Relaxed structures from a DFT study of Cd on Ga's site at the intrinsic stacking fault on (111) in GaN (F-43m)

They can include metastable forms and reference structures, such as a clean host or a free molecule. Learned potentials proposed many of the starting structures, and made any amorphous part.

A guest at one site (CdGa95N96, charge -1), relaxed in r2SCAN:
192
Lattice="9.543 -5.5097 0 0 11.0193 0 0 0 20.7713" pbc="T T T"
Ga 4.773 -2.755 -0.001
Ga 7.955 -2.756 0.003
Ga 0 0 0.001
Ga 3.181 0 0.001
Ga 6.363 -0.001 -0.001
Ga 1.591 2.755 0.001
Ga 4.77 2.754 0.003
Ga 7.952 2.754 -0.001
Ga 0 5.51 -0.001
Ga 3.181 5.51 -0.001
Ga 6.362 5.509 -0.001
Ga 1.591 8.267 0.003
N 4.771 -2.755 1.944
N 7.954 -2.755 1.948
N 0 0 1.947
N 3.181 0 1.947
N 6.362 0.001 1.944
N 1.591 2.755 1.947
N 4.771 2.754 1.948
N 7.954 2.755 1.944
N 0 5.509 1.944
N 3.182 5.509 1.944
N 6.363 5.51 1.944
N 1.591 8.265 1.948
Ga 6.361 -3.672 2.595
Ga 1.591 -0.917 2.599
Ga 4.772 -0.919 2.596
Ga 7.951 -0.918 2.595
Ga 0.002 1.836 2.599
Ga 3.18 1.836 2.599
Ga 6.364 1.838 2.595
Ga 1.591 4.592 2.596
Ga 4.774 4.592 2.595
Ga 7.952 4.591 2.596
Ga 0.001 7.344 2.595
Ga 3.181 7.344 2.595
N 6.358 -3.669 4.536
N 1.591 -0.917 4.54
N 4.771 -0.918 4.538
N 7.947 -0.917 4.536
N 0.001 1.836 4.54
N 3.18 1.836 4.54
N 6.367 1.84 4.536
N 1.591 4.59 4.538
N 4.777 4.593 4.536
N 7.954 4.592 4.538
N 0.001 7.34 4.536
N 3.18 7.34 4.536
Ga 7.948 -4.588 5.187
Ga 6.36 -1.835 5.197
Ga 9.538 -1.834 5.187
Ga 1.591 0.918 5.206
Ga 4.776 0.922 5.187
Ga 7.953 0.918 5.195
Ga 3.187 3.675 5.187
Ga 6.365 3.674 5.197
Ga 1.591 6.425 5.197
Ga 4.772 6.428 5.195
Ga 0.001 9.177 5.187
Ga 3.18 9.177 5.187
N 7.938 -4.583 7.12
N 6.359 -1.835 7.14
N 9.529 -1.828 7.12
N 1.591 0.918 7.15
N 4.786 0.926 7.12
N 7.953 0.918 7.134
N 3.195 3.682 7.12
N 6.365 3.675 7.14
N 1.591 6.424 7.14
N 4.772 6.428 7.134
N 0 9.166 7.12
N 3.182 9.166 7.12
Ga 7.954 -2.756 7.793
Ga 3.204 -0.013 7.779
Ga 6.364 0.002 7.798
Ga 9.541 0 7.798
Ga 1.591 2.781 7.779
Ga 4.77 2.754 7.793
Ga 7.954 2.752 7.798
Ga 3.184 5.51 7.798
Ga 6.361 5.511 7.798
Ga 9.52 5.496 7.779
Ga 1.591 8.266 7.793
Ga 4.771 8.262 7.798
N 7.959 -2.758 9.74
N 3.367 -0.107 9.662
N 6.398 -0.009 9.74
N 9.533 0.035 9.74
N 7.928 2.728 9.74
N 4.766 2.751 9.74
N 1.591 2.969 9.662
N 9.358 5.403 9.662
N 3.192 5.544 9.74
N 6.327 5.501 9.74
N 4.797 8.238 9.74
N 1.591 8.271 9.74
Ga 3.207 -1.849 10.379
Ga 6.368 -1.84 10.38
Cd 1.591 0.918 10.399
Ga 4.795 0.903 10.379
Ga 7.953 0.918 10.394
Ga 0.002 3.701 10.379
Ga 3.18 3.701 10.379
Ga 6.356 3.67 10.38
Ga 9.518 3.661 10.379
Ga 1.591 6.435 10.38
Ga 4.772 6.428 10.394
Ga 7.929 6.412 10.379
N 3.187 -1.837 12.34
N 6.366 -1.839 12.337
N 4.775 0.913 12.34
N 7.953 0.918 12.347
N 0.003 3.678 12.34
N 3.179 3.678 12.34
N 6.359 3.671 12.337
N 9.537 3.673 12.34
N 1.591 6.432 12.337
N 4.772 6.428 12.347
N 7.95 6.423 12.34
N 1.591 0.918 12.573
Ga 4.775 -2.754 12.98
Ga 7.96 -2.759 12.972
Ga 3.187 -0.003 13.016
Ga 6.363 -0.003 12.98
Ga 1.591 2.761 13.016
Ga 4.765 2.751 12.972
Ga 7.95 2.756 12.98
Ga 0.003 5.511 12.98
Ga 3.179 5.511 12.98
Ga 6.362 5.506 12.98
Ga 9.538 5.506 13.015
Ga 1.591 8.272 12.972
N 4.778 -2.756 14.937
N 7.957 -2.757 14.932
N 6.366 -0.005 14.937
N 4.768 2.752 14.932
N 7.947 2.753 14.937
N 0.002 5.515 14.937
N 3.179 5.515 14.937
N 6.358 5.505 14.937
N 1.591 8.269 14.932
N 3.201 -0.012 14.977
N 1.591 2.778 14.977
N 9.523 5.498 14.977
Ga 6.367 -3.677 15.574
Ga 1.591 -0.915 15.584
Ga 4.783 -0.925 15.594
Ga 7.958 -0.921 15.574
Ga 0.003 1.835 15.584
Ga 3.178 1.835 15.584
Ga 6.357 1.833 15.574
Ga 1.591 4.605 15.594
Ga 4.766 4.589 15.574
Ga 7.941 4.585 15.594
Ga 0 7.352 15.574
Ga 3.182 7.352 15.574
N 6.365 -3.675 17.529
N 4.78 -0.923 17.545
N 7.956 -0.919 17.529
N -0.001 1.837 17.54
N 3.182 1.837 17.54
N 6.36 1.834 17.529
N 1.591 4.601 17.544
N 4.769 4.59 17.529
N 7.945 4.587 17.545
N 0 7.349 17.529
N 3.182 7.349 17.529
N 1.591 10.1 17.54
Ga 3.183 -1.836 18.177
Ga 6.369 -1.84 18.178
Ga 1.591 0.918 18.178
Ga 4.772 0.916 18.177
Ga 7.953 0.918 18.17
Ga 0.002 3.674 18.177
Ga 3.18 3.674 18.177
Ga 6.356 3.669 18.178
Ga 9.542 3.674 18.177
Ga 1.591 6.435 18.178
Ga 4.772 6.428 18.17
Ga 7.953 6.426 18.177
N 7.952 -4.592 20.127
N 3.182 -1.837 20.127
N 6.366 -1.839 20.127
N 1.591 0.918 20.128
N 4.772 0.918 20.127
N 7.953 0.918 20.121
N 0.001 3.673 20.127
N 3.181 3.673 20.127
N 6.359 3.671 20.127
N 1.591 6.432 20.127
N 4.772 6.428 20.121
N 0 9.183 20.127

A guest at one site (CdGa95N96, charge -1), relaxed in r2SCAN:
192
Lattice="9.543 -5.5097 0 0 11.0193 0 0 0 20.7713" pbc="T T T"
Ga 7.953 -2.755 -0.001
Ga 0 0 0
Ga 3.181 0 -0.001
Ga 6.362 0 0.005
Ga 1.59 2.754 -0.001
Ga 7.953 2.755 -0.001
Ga 3.181 5.51 0.005
Ga 6.363 5.509 -0.001
Ga 1.591 8.265 -0.001
N 7.952 -2.756 1.94
N 4.761 -2.749 1.938
N 0 0 1.942
N 3.181 0.001 1.94
N 1.592 2.753 1.94
N 4.782 2.761 1.938
N 7.955 2.755 1.94
N 0 5.497 1.938
N 6.363 5.511 1.94
N 1.589 8.264 1.94
N 6.362 0 1.95
N 3.181 5.509 1.95
Ga 6.352 -3.667 2.584
Ga 1.59 -0.918 2.598
Ga 4.768 -0.916 2.602
Ga 7.953 -0.924 2.602
Ga 0 1.836 2.598
Ga 3.192 1.842 2.584
Ga 6.367 1.839 2.602
Ga 1.591 4.586 2.602
Ga 4.776 4.594 2.602
Ga 7.954 4.592 2.598
Ga 0 7.334 2.584
Ga 3.177 7.349 2.602
N 6.337 -3.658 4.511
N 1.588 -0.917 4.537
N 4.764 -0.912 4.545
N 7.951 -0.929 4.545
N 0 1.833 4.537
N 6.372 1.84 4.545
N 3.207 1.851 4.511
N 1.593 4.581 4.545
N 4.78 4.598 4.545
N 7.956 4.593 4.537
N 0 7.316 4.511
N 3.172 7.349 4.545
Ga 7.929 -4.578 5.18
Ga 3.172 -1.831 5.203
Ga 6.352 -1.837 5.198
Ga 1.614 0.932 5.18
Ga 4.777 0.927 5.198
Ga 7.958 0.91 5.198
Ga 0 3.662 5.203
Ga 3.191 3.673 5.198
Ga 6.372 3.679 5.203
Ga 1.586 6.419 5.198
Ga 4.767 6.437 5.198
Ga 0 9.155 5.18
N 7.772 -4.487 7.066
N 3.174 -1.833 7.15
N 6.335 -1.813 7.143
N 4.807 0.93 7.143
N 7.946 0.882 7.143
N 1.772 1.023 7.066
N 0.001 3.665 7.15
N 3.209 3.697 7.143
N 6.37 3.677 7.15
N 1.598 6.392 7.143
N 4.737 6.44 7.143
N 0.001 8.974 7.066
Ga 4.764 -2.75 7.791
Ga 7.926 -2.743 7.785
Cd 0 0 7.796
Ga 3.205 0.017 7.785
Ga 6.363 0 7.795
Ga 7.956 2.725 7.785
Ga 1.618 2.767 7.785
Ga 4.78 2.76 7.791
Ga 0.001 5.5 7.791
Ga 3.182 5.51 7.795
Ga 6.339 5.527 7.785
Ga 1.588 8.235 7.785
N 4.769 -2.753 9.746
N 7.948 -2.754 9.745
N 3.185 0.004 9.745
N 6.362 0 9.749
N 7.955 2.75 9.745
N 1.596 2.756 9.745
N 4.775 2.757 9.746
N 0 5.506 9.746
N 3.181 5.51 9.749
N 6.359 5.514 9.745
N 1.589 8.259 9.745
N 0.001 0 9.977
Ga 7.947 -4.588 10.419
Ga 3.174 -1.833 10.382
Ga 6.361 -1.837 10.387
Ga 1.597 0.922 10.419
Ga 4.773 0.919 10.387
Ga 7.954 0.917 10.387
Ga 0 3.665 10.382
Ga 3.183 3.673 10.387
Ga 6.369 3.677 10.382
Ga 1.59 6.427 10.387
Ga 4.771 6.429 10.387
Ga 0 9.175 10.419
N 3.179 -1.836 12.341
N 6.36 -1.834 12.342
N 4.775 0.919 12.342
N 7.952 0.915 12.342
N 0 3.671 12.341
N 3.184 3.675 12.342
N 6.364 3.674 12.341
N 1.591 6.424 12.342
N 4.768 6.429 12.342
N 7.933 -4.58 12.377
N 1.611 0.93 12.377
N 0 9.16 12.377
Ga 4.77 -2.754 12.978
Ga 7.949 -2.75 12.99
Ga 0 0 12.96
Ga 3.188 0 12.99
Ga 6.362 0 12.979
Ga 7.95 2.749 12.99
Ga 1.594 2.76 12.99
Ga 4.774 2.756 12.978
Ga 0 5.507 12.978
Ga 3.181 5.51 12.979
Ga 6.356 5.51 12.99
Ga 1.594 8.259 12.99
N 4.773 -2.756 14.933
N 7.953 -2.75 14.942
N 0 0 14.929
N 3.186 -0.003 14.942
N 6.362 0 14.934
N 1.591 2.76 14.942
N 4.77 2.754 14.933
N 7.948 2.752 14.942
N 0 5.511 14.933
N 3.181 5.509 14.934
N 6.358 5.507 14.942
N 1.595 8.261 14.942
Ga 6.363 -3.674 15.579
Ga 1.589 -0.917 15.575
Ga 4.774 -0.92 15.58
Ga 7.953 -0.915 15.58
Ga 0 1.834 15.575
Ga 3.181 1.836 15.579
Ga 6.359 1.835 15.58
Ga 1.59 4.594 15.58
Ga 4.769 4.589 15.58
Ga 7.955 4.592 15.575
Ga 0 7.347 15.579
Ga 3.184 7.345 15.58
N 6.362 -3.673 17.53
N 1.59 -0.918 17.526
N 4.773 -0.919 17.53
N 7.953 -0.917 17.53
N 0 1.836 17.526
N 3.182 1.837 17.53
N 6.361 1.835 17.53
N 1.591 4.593 17.53
N 4.77 4.59 17.53
N 7.953 4.592 17.526
N 0 7.346 17.53
N 3.183 7.345 17.53
Ga 7.954 -4.592 18.173
Ga 3.18 -1.836 18.172
Ga 6.363 -1.837 18.176
Ga 1.59 0.918 18.173
Ga 4.772 0.917 18.176
Ga 7.952 0.919 18.176
Ga 0 3.672 18.172
Ga 3.181 3.673 18.176
Ga 6.363 3.674 18.171
Ga 1.591 6.428 18.176
Ga 4.772 6.427 18.176
Ga 0 9.183 18.173
N 7.953 -4.592 20.119
N 3.179 -1.835 20.117
N 6.362 -1.836 20.123
N 1.591 0.918 20.119
N 4.773 0.918 20.123
N 7.953 0.917 20.123
N 0 3.67 20.117
N 3.182 3.674 20.123
N 6.365 3.674 20.117
N 1.591 6.427 20.123
N 4.771 6.428 20.123
N 0 9.183 20.119
Ga 4.768 -2.753 20.769
Ga 4.776 2.757 20.769
Ga 0 5.505 20.769

A guest at one site (CdGa95N96, charge -1), relaxed in r2SCAN:
192
Lattice="9.543 -5.5097 0 0 11.0193 0 0 0 20.7713" pbc="T T T"
Ga 4.779 -2.759 0.004
Ga 7.955 -2.754 0.003
Ga 0.001 0 0.004
Ga 3.181 -0.002 0.003
Ga 1.589 2.755 0.003
Ga 4.765 2.751 0.004
Ga 7.951 2.756 0.003
Ga 0.001 5.517 0.004
Ga 6.363 5.507 0.003
Ga 1.593 8.265 0.003
N 6.363 0 1.946
N 3.182 5.509 1.946
N 4.776 -2.757 1.953
N 7.953 -2.755 1.953
N 0.001 0 1.954
N 3.182 -0.001 1.953
N 1.591 2.755 1.953
N 4.768 2.752 1.953
N 7.952 2.755 1.953
N 0.001 5.514 1.953
N 6.362 5.509 1.953
N 1.592 8.264 1.953
Ga 6.365 -3.675 2.6
Ga 1.591 -0.919 2.599
Ga 4.773 -0.919 2.595
Ga 7.953 -0.917 2.595
Ga 0.001 1.836 2.599
Ga 3.179 1.835 2.6
Ga 6.361 1.835 2.595
Ga 1.591 4.592 2.595
Ga 4.771 4.591 2.595
Ga 7.953 4.591 2.599
Ga 0.001 7.349 2.6
Ga 3.183 7.345 2.595
N 6.364 -3.674 4.546
N 1.591 -0.919 4.545
N 4.773 -0.918 4.54
N 7.952 -0.918 4.54
N 0.001 1.836 4.545
N 3.18 1.836 4.546
N 6.363 1.835 4.54
N 1.592 4.591 4.54
N 4.771 4.592 4.54
N 7.953 4.591 4.545
N 0.001 7.347 4.546
N 3.181 7.345 4.54
Ga 7.954 -4.592 5.198
Ga 3.183 -1.838 5.189
Ga 6.362 -1.836 5.192
Ga 1.59 0.917 5.198
Ga 4.773 0.918 5.192
Ga 7.953 0.917 5.192
Ga 0.001 3.675 5.19
Ga 3.182 3.673 5.192
Ga 6.361 3.672 5.189
Ga 1.591 6.427 5.192
Ga 4.771 6.428 5.192
Ga 0.001 9.184 5.198
N 7.953 -4.592 7.14
N 3.185 -1.839 7.129
N 6.36 -1.835 7.133
N 1.591 0.918 7.14
N 4.775 0.919 7.133
N 7.953 0.915 7.133
N 0.001 3.677 7.129
N 3.184 3.674 7.133
N 6.359 3.671 7.129
N 1.591 6.425 7.133
N 4.769 6.429 7.133
N 0.001 9.183 7.14
Ga 4.773 -2.756 7.794
Ga 7.953 -2.749 7.785
Ga 0.001 0 7.807
Ga 3.187 -0.003 7.785
Ga 6.363 0 7.793
Ga 1.591 2.761 7.785
Ga 4.771 2.754 7.794
Ga 7.948 2.752 7.785
Ga 0.001 5.511 7.794
Ga 3.182 5.509 7.793
Ga 6.358 5.506 7.785
Ga 1.596 8.261 7.785
N 4.776 -2.757 9.736
N 7.953 -2.738 9.716
N 0.001 0 9.75
N 3.196 -0.009 9.716
N 6.363 0 9.731
N 7.939 2.746 9.716
N 1.591 2.771 9.716
N 4.768 2.752 9.736
N 0.001 5.514 9.736
N 3.182 5.509 9.731
N 6.348 5.501 9.716
N 1.606 8.256 9.716
Ga 7.93 -4.578 10.376
Ga 3.181 -1.837 10.385
Ga 6.364 -1.834 10.392
Ga 1.614 0.931 10.375
Ga 4.774 0.916 10.392
Ga 7.95 0.918 10.392
Ga 0.001 3.673 10.385
Ga 3.181 3.675 10.392
Ga 6.363 3.673 10.385
Ga 1.594 6.427 10.392
Ga 4.771 6.426 10.392
Ga 0.001 9.156 10.375
N 7.768 -4.485 12.26
N 3.179 -1.835 12.332
N 6.34 -1.811 12.335
N 4.806 0.925 12.335
N 7.942 0.885 12.335
N 1.776 1.025 12.26
N 0.001 3.67 12.332
N 3.205 3.699 12.335
N 6.366 3.675 12.332
N 1.602 6.395 12.335
N 4.738 6.435 12.335
N 0.001 8.969 12.26
Ga 4.769 -2.753 12.973
Ga 7.932 -2.74 12.972
Cd 0.001 0 12.998
Ga 3.205 0.01 12.972
Ga 6.363 0 12.987
Ga 7.95 2.729 12.972
Ga 1.612 2.77 12.972
Ga 4.776 2.757 12.973
Ga 0.001 5.506 12.973
Ga 3.182 5.509 12.987
Ga 6.339 5.52 12.972
Ga 1.594 8.239 12.972
N 4.775 -2.757 14.932
N 7.956 -2.75 14.935
N 3.185 -0.005 14.935
N 6.363 0 14.942
N 1.589 2.76 14.935
N 4.769 2.753 14.932
N 7.947 2.754 14.935
N 0.001 5.513 14.932
N 3.182 5.509 14.942
N 6.36 5.505 14.935
N 1.597 8.264 14.935
N 0.001 0 15.174
Ga 6.369 -3.677 15.571
Ga 1.597 -0.922 15.613
Ga 4.772 -0.921 15.577
Ga 7.956 -0.917 15.577
Ga 0.001 1.843 15.612
Ga 3.175 1.833 15.571
Ga 6.36 1.838 15.577
Ga 1.589 4.593 15.577
Ga 4.772 4.588 15.577
Ga 7.947 4.588 15.613
Ga 3.184 7.347 15.577
Ga 0.001 7.353 15.571
N 6.367 -3.676 17.53
N 4.776 -0.923 17.534
N 7.955 -0.912 17.534
N 3.178 1.834 17.53
N 6.356 1.835 17.534
N 1.589 4.597 17.534
N 4.768 4.586 17.534
N 3.188 7.345 17.534
N 0.001 7.35 17.53
N 1.612 -0.93 17.575
N 0.001 1.86 17.575
N 7.933 4.579 17.575
Ga 7.957 -4.594 18.182
Ga 3.193 -1.844 18.191
Ga 6.368 -1.839 18.171
Ga 1.588 0.916 18.182
Ga 4.767 0.914 18.171
Ga 7.952 0.924 18.171
Ga 0.001 3.686 18.191
Ga 3.176 3.671 18.171
Ga 6.351 3.666 18.191
Ga 1.592 6.434 18.171
Ga 4.777 6.424 18.171
Ga 0.001 9.187 18.182
N 7.952 -4.591 20.137
N 3.19 -1.842 20.142
N 6.366 -1.838 20.126
N 1.592 0.919 20.137
N 4.77 0.916 20.126
N 7.952 0.921 20.126
N 0.001 3.682 20.142
N 3.178 3.672 20.126
N 6.354 3.668 20.142
N 1.592 6.431 20.126
N 4.775 6.425 20.126
N 0.001 9.181 20.137
Ga 6.363 0 20.767
Ga 3.182 5.509 20.767

A guest at one site (CdGa95N96, charge -1), relaxed in r2SCAN:
192
Lattice="9.543 -5.5097 0 0 11.0193 0 0 0 20.7713" pbc="T T T"
Ga 4.767 -2.752 0.005
Ga 0.001 0.001 0.001
Ga 3.18 0.001 0.001
Ga 6.358 0.003 0.005
Ga 1.591 2.754 0.001
Ga 7.957 2.758 0.005
Ga 0 5.505 0.005
Ga 3.181 5.505 0.005
Ga 6.367 5.513 0.005
N 7.927 -2.74 1.914
N 0.003 0.002 1.941
N 3.178 0.002 1.941
N 6.355 0.007 1.948
N 9.541 -0.009 1.948
N 1.591 2.752 1.941
N 4.797 2.77 1.914
N 7.962 2.758 1.948
N 3.183 5.5 1.948
N 6.37 5.517 1.948
N 1.591 8.236 1.914
N 4.762 8.268 1.948
Ga 6.358 -3.664 2.601
Ga 9.52 -3.659 2.584
Ga 4.763 -0.912 2.605
Ga 7.943 -0.918 2.601
Ga 6.367 1.846 2.601
Ga 3.205 1.851 2.584
Ga 1.591 4.582 2.605
Ga 4.781 4.592 2.601
Ga 7.962 4.597 2.605
Ga 0.005 7.338 2.601
Ga 3.176 7.338 2.601
Ga 1.591 10.074 2.584
N 9.363 -3.568 4.471
N 7.926 -0.894 4.547
N 6.396 1.848 4.547
N 9.536 1.802 4.547
N 3.361 1.941 4.471
N 4.798 4.616 4.547
N 3.188 7.312 4.547
N 6.329 7.358 4.547
N 1.591 9.894 4.471
N 4.767 -0.915 4.551
N 1.591 4.586 4.551
N 7.958 4.595 4.551
Ga 7.929 -4.577 5.186
Ga 6.356 -1.832 5.193
Ga 9.519 -1.822 5.186
Cd 1.591 0.919 5.204
Ga 4.796 0.933 5.186
Ga 7.953 0.919 5.197
Ga 3.205 3.688 5.186
Ga 6.369 3.677 5.193
Ga 1.591 6.421 5.193
Ga 4.772 6.429 5.197
Ga 0 9.156 5.186
Ga 3.182 9.156 5.186
N 3.185 -1.838 7.149
N 4.775 0.917 7.149
N 0 3.678 7.149
N 3.181 3.678 7.149
N 9.539 3.672 7.149
N 7.949 6.426 7.149
N 6.364 -1.837 7.15
N 7.953 0.919 7.153
N 6.36 3.673 7.15
N 1.591 6.431 7.15
N 4.772 6.429 7.153
N 1.591 0.919 7.387
Ga 4.772 -2.754 7.793
Ga 7.958 -2.757 7.791
Ga 3.188 -0.003 7.823
Ga 6.362 0 7.793
Ga 1.591 2.764 7.823
Ga 4.767 2.753 7.791
Ga 7.953 2.756 7.793
Ga 0 5.51 7.793
Ga 3.181 5.51 7.793
Ga 6.362 5.51 7.793
Ga 9.536 5.506 7.823
Ga 1.591 8.271 7.791
N 4.774 -2.756 9.748
N 7.954 -2.755 9.748
N 6.365 0 9.748
N 4.771 2.755 9.748
N 7.95 2.753 9.748
N -0.001 5.513 9.748
N 3.182 5.513 9.748
N 6.359 5.509 9.748
N 1.591 8.266 9.748
N 3.202 -0.011 9.783
N 1.591 2.779 9.783
N 9.523 5.498 9.783
Ga 6.363 -1.837 10.386
Ga 9.54 -1.83 10.398
Ga 1.591 0.919 10.365
Ga 4.778 0.919 10.398
Ga 7.953 0.919 10.386
Ga 3.185 3.679 10.398
Ga 6.361 3.673 10.386
Ga 9.54 3.668 10.398
Ga 1.591 6.43 10.386
Ga 4.772 6.429 10.386
Ga 7.946 6.429 10.398
Ga 3.184 9.178 10.398
N 7.948 -4.588 12.348
N 6.361 -1.835 12.34
N 9.538 -1.833 12.348
N 1.591 0.919 12.332
N 4.776 0.922 12.348
N 7.953 0.919 12.339
N 3.186 3.676 12.348
N 6.363 3.674 12.34
N 1.591 6.427 12.34
N 4.772 6.428 12.339
N 0 9.178 12.348
N 3.181 9.178 12.348
Ga 4.772 -2.756 12.982
Ga 7.95 -2.753 12.986
Ga 0.002 0.002 12.973
Ga 3.179 0.002 12.973
Ga 6.364 0.001 12.982
Ga 1.591 2.753 12.973
Ga 4.774 2.757 12.986
Ga 7.952 2.754 12.982
Ga -0.001 5.512 12.982
Ga 3.182 5.512 12.982
Ga 6.361 5.51 12.982
Ga 1.591 8.262 12.985
N 4.772 -2.755 14.932
N 7.951 -2.753 14.935
N 0.001 0.001 14.927
N 3.18 0.001 14.927
N 6.363 0 14.932
N 1.591 2.755 14.927
N 4.773 2.756 14.935
N 7.952 2.754 14.932
N 0 5.511 14.932
N 3.182 5.511 14.932
N 6.361 5.51 14.932
N 1.591 8.263 14.935
Ga 6.362 -3.673 15.58
Ga 1.591 -0.917 15.575
Ga 4.77 -0.917 15.574
Ga 7.953 -0.917 15.58
Ga 0.001 1.837 15.575
Ga 3.18 1.837 15.575
Ga 6.363 1.837 15.58
Ga 1.591 4.59 15.574
Ga 4.771 4.593 15.58
Ga 7.954 4.593 15.574
Ga -0.001 7.347 15.58
Ga 3.182 7.347 15.58
N 6.361 -3.672 17.526
N 1.591 -0.917 17.522
N 4.769 -0.916 17.519
N 7.952 -0.917 17.526
N 0 1.837 17.522
N 3.181 1.837 17.522
N 6.363 1.837 17.526
N 1.591 4.589 17.519
N 4.772 4.593 17.526
N 7.955 4.593 17.519
N 0 7.346 17.526
N 3.182 7.346 17.526
Ga 7.953 -4.591 18.173
Ga 3.181 -1.835 18.173
Ga 6.358 -1.833 18.171
Ga 1.591 0.919 18.173
Ga 4.771 0.919 18.173
Ga 7.953 0.919 18.18
Ga 0.001 3.673 18.173
Ga 3.181 3.673 18.173
Ga 6.367 3.676 18.171
Ga 1.591 6.423 18.171
Ga 4.772 6.429 18.18
Ga 0 9.184 18.173
N 7.954 -4.589 20.114
N 3.179 -1.836 20.114
N 6.352 -1.83 20.112
N 1.591 0.919 20.116
N 4.771 0.92 20.114
N 7.953 0.919 20.125
N -0.001 3.672 20.114
N 3.182 3.672 20.114
N 6.373 3.68 20.112
N 1.591 6.416 20.112
N 4.772 6.429 20.125
N 0.002 9.183 20.114
Ga 7.943 -2.748 20.758
Ga 4.782 2.761 20.758
Ga 1.591 8.253 20.758
